Relaxed structures from a DFT study of the aqueous cleavage of the Si-N bond of Si(NHSiH3)2(OH)-NHSiH3 (a cluster model of silicon nitride) by NH2OH (by its O); 3 further explicit waters

They can include metastable forms and fragments. Learned potentials proposed many of the starting structures.

The reactants' complex (22 H, 4 N, 5 O and 4 Si atoms, singlet), relaxed in B3LYP-D4 in a continuum of water:
35
pbc="F F F"
O 1.258 1.069 -0.026
Si -0.14 0.549 -0.721
N 0.213 -0.795 -1.734
Si -0.555 -2.341 -1.701
N -1.263 0.081 0.485
Si -2.948 0.441 0.533
N -0.855 1.753 -1.72
Si -1.409 1.534 -3.342
O 0.972 1.469 3.512
N 1.186 2.286 2.365
O 0.32 -1.048 2.759
O 2.121 -2.561 1.407
O 3.405 -0.588 0.037
H 1.213 1.528 0.883
H 0.993 -0.703 -2.385
H -2.033 -2.22 -1.749
H -0.091 -3.104 -2.887
H -0.221 -3.136 -0.486
H -0.872 -0.388 1.311
H -3.238 1.876 0.803
H -3.559 -0.36 1.624
H -3.617 0.099 -0.748
H -0.96 2.692 -1.334
H -2.108 2.779 -3.751
H -0.304 1.285 -4.306
H -2.354 0.394 -3.459
H 0.776 0.559 3.17
H 0.468 3.017 2.394
H 2.08 2.762 2.524
H 0.987 -1.623 2.298
H 0.025 -1.555 3.53
H 2.617 -1.902 0.856
H 1.604 -3.081 0.772
H 3.647 -0.812 -0.874
H 2.645 0.043 -0.044

The products' complex (22 H, 4 N, 5 O and 4 Si atoms, singlet), relaxed in B3LYP-D4 in a continuum of water:
35
pbc="F F F"
O 1.133 0.192 -0.782
Si 0.463 -1.148 -0.125
N 1.637 -2.281 0.378
Si 1.548 -4.011 0.433
N -0.561 -0.732 1.176
Si -0.505 -1.34 2.794
N 0.919 2.603 0.399
Si 0.395 2.659 2.066
O -0.347 -1.961 -1.343
N -1.564 -1.334 -1.786
O -2.517 1.063 -0.554
O -1.057 3.063 -1.92
O 0.399 1.144 -3.247
H 0.726 0.729 -2.413
H 2.548 -1.884 0.614
H 0.125 -4.41 0.54
H 2.299 -4.506 1.614
H 2.125 -4.661 -0.774
H -1.293 -0.046 0.976
H -1.566 -0.652 3.569
H -0.742 -2.806 2.856
H 0.805 -1.087 3.446
H 0.269 3.028 -0.273
H 1.226 1.719 2.855
H 0.527 4.011 2.673
H -1.027 2.257 2.112
H -1.565 3.625 -2.524
H 1.056 1.073 -0.278
H -1.434 -1.199 -2.793
H -2.198 0.248 -1.013
H -2.048 1.798 -1.005
H -2.28 -2.061 -1.692
H -0.538 2.452 -2.5
H 1.846 3.001 0.228
H 1.194 1.455 -3.703

An intermediate (22 H, 4 N, 5 O and 4 Si atoms, singlet), relaxed in B3LYP-D4 in a continuum of water:
35
pbc="F F F"
O 1.946 -0.952 -0.296
Si 0.279 -0.591 -0.537
N -0.391 -1.843 0.466
Si -2.034 -2.407 0.448
N 0.244 -0.592 -2.261
Si -1.08 -0.244 -3.317
N 0.269 1.026 0.139
Si 0.949 2.391 -0.689
O -1.858 -0.327 -0.908
N -2.415 0.8 -0.346
O 3.522 0.348 1.447
O -0.349 -0.66 3.238
O 1.607 1.343 3.115
H 2.964 -0.134 0.78
H 0.289 -2.516 0.822
H -1.995 -3.617 1.329
H -3.019 -1.503 1.1
H -2.557 -2.895 -0.851
H 1.136 -0.778 -2.717
H -2.127 -1.291 -3.421
H -0.452 -0.185 -4.675
H -1.728 1.081 -3.134
H 0.452 1.055 1.144
H 1.017 3.521 0.271
H 2.315 2.155 -1.229
H 0.08 2.775 -1.829
H -2.867 1.39 -1.062
H -3.119 0.553 0.368
H -1.63 1.334 0.102
H 2.239 -1.846 -0.524
H 3.971 1.045 0.944
H -0.359 -1.015 2.325
H 0.348 0.033 3.223
H 1.998 1.53 3.982
H 2.356 1.015 2.554

An intermediate (22 H, 4 N, 5 O and 4 Si atoms, singlet), relaxed in B3LYP-D4 in a continuum of water:
35
pbc="F F F"
O 1.225 -0.706 -0.869
Si -0.016 -0.724 0.276
N 1.157 0.518 1.354
Si 2.914 0.142 1.377
N 0.015 -1.894 1.556
Si -0.736 -3.444 1.443
N -1.25 0.487 0.173
Si -2.632 0.337 -0.846
O -1.039 -1.834 -0.707
N -0.497 -2.336 -1.923
O 0.912 3.125 0.012
O 1.448 1.664 -2.209
O -1.666 4.125 0.262
H 0.956 -1.346 -1.581
H 1.048 1.474 0.964
H 3.526 0.744 0.179
H 3.107 -1.32 1.43
H 3.485 0.76 2.597
H 0.432 -1.672 2.458
H -2.221 -3.421 1.367
H -0.233 -4.286 0.326
H -0.391 -4.159 2.706
H -1.158 1.367 0.675
H -2.318 0.073 -2.275
H -3.309 1.669 -0.804
H -3.643 -0.658 -0.405
H -1.166 -2.083 -2.657
H 0.784 0.582 2.308
H -0.526 -3.358 -1.847
H 1.117 2.689 -0.856
H 1.612 3.781 0.146
H 0.716 1.684 -2.844
H 1.374 0.782 -1.763
H -0.764 3.749 0.138
H -2.261 3.487 -0.161

An intermediate (22 H, 4 N, 5 O and 4 Si atoms, singlet), relaxed in B3LYP-D4 in a continuum of water:
35
pbc="F F F"
O 0.134 -1.501 -0.79
Si -0.381 -0.061 -0.088
N -1.783 0.768 -0.677
Si -3.374 0.5 -0.063
N 0.564 0.635 1.208
Si 0.52 -0.017 2.818
N 0.771 0.863 -1.457
Si 0.718 0.205 -3.13
O -1.402 -0.904 1.131
N -1.525 -2.318 1.025
O 3.554 0.48 -0.623
O 2.756 -2.124 -0.33
O -0.723 3.269 1.475
H -1.451 3.275 0.835
H -1.702 1.503 -1.377
H -3.587 0.937 1.341
H -4.282 1.331 -0.906
H -3.845 -0.905 -0.186
H 1.429 1.123 0.977
H 0.673 -1.492 2.897
H -0.689 0.375 3.58
H 1.692 0.576 3.524
H 1.76 0.812 -1.135
H 1.68 -0.909 -3.21
H -0.657 -0.222 -3.447
H 1.127 1.294 -4.048
H -2.526 -2.51 0.912
H -0.337 2.368 1.387
H -1.261 -2.695 1.941
H 3.721 0.841 0.261
H 3.364 -0.48 -0.476
H 3.075 -2.695 -1.045
H 1.804 -1.954 -0.539
H 0.549 1.865 -1.451
H -0.366 -2.23 -0.334
